Relaxed point defects in ZnSe (F-43m)

Each is one defect in a periodic cell, named by the atoms that it adds and removes. Nearby atoms may have rearranged, and its site needn't be the most stable one. Unless it was free, the lattice is the bulk crystal's, which may come from another functional.

One Se vacancy (Se31Zn32), relaxed in r2SCAN+rVV10:
63
Lattice="0 11.2823 0 -11.2823 0 0 -11.2823 11.2823 11.2823" pbc="T T T"
Zn -5.724 5.6 0.011
Zn -2.779 8.545 0.011
Zn -11.013 0.496 0.268
Zn -8.957 2.552 0.268
Se -4.224 1.422 1.399
Se -7.198 4.121 1.355
Se -12.658 4.198 1.382
Se -9.883 7.046 1.399
Se -4.212 7.034 1.375
Se -7.03 9.851 1.379
Se -12.582 10.019 1.355
Zn -11.013 2.552 2.325
Zn -5.665 2.846 2.75
Zn -11.307 8.486 2.75
Zn -14.076 5.615 2.801
Zn -8.468 5.606 2.813
Zn -5.603 8.425 2.815
Zn -14.067 11.29 2.813
Zn -8.192 11.014 3.089
Se -9.926 4.121 4.083
Se -12.582 12.748 4.083
Se -4.247 4.226 4.197
Se -7.063 7.042 4.218
Se -12.687 7.069 4.197
Se -4.22 9.884 4.218
Se -9.902 9.851 4.251
Se -7.03 12.724 4.251
Zn -11.271 5.6 5.557
Zn -14.092 8.468 5.635
Zn -11.307 11.353 5.616
Zn -14.061 14.092 5.557
Zn -8.532 14.129 5.616
Zn -5.646 16.914 5.635
Zn -8.466 8.425 5.678
Zn -16.885 11.288 5.678
Se -15.526 7.066 7.037
Se -12.687 9.906 7.034
Se -12.709 15.531 7.008
Se -7.085 15.508 7.034
Se -7.063 9.884 7.061
Se -15.495 12.728 7.069
Se -9.883 12.704 7.057
Se -9.907 18.316 7.069
Zn -11.315 14.137 8.446
Zn -14.115 16.937 8.448
Zn -11.271 8.545 8.503
Zn -19.751 11.29 8.497
Zn -14.076 11.301 8.488
Zn -17.006 14.092 8.503
Zn -19.762 16.897 8.488
Zn -16.928 19.75 8.472
Se -15.529 9.906 9.877
Se -12.658 12.72 9.905
Se -21.181 15.48 9.905
Se -15.556 15.531 9.854
Se -18.367 18.351 9.877
Se -12.709 18.377 9.854
Se -21.208 10.019 9.982
Se -18.48 12.748 9.982
Zn -14.118 14.137 11.248
Zn -11.315 16.939 11.248
Zn -16.947 11.353 11.257
Zn -19.814 19.769 11.257
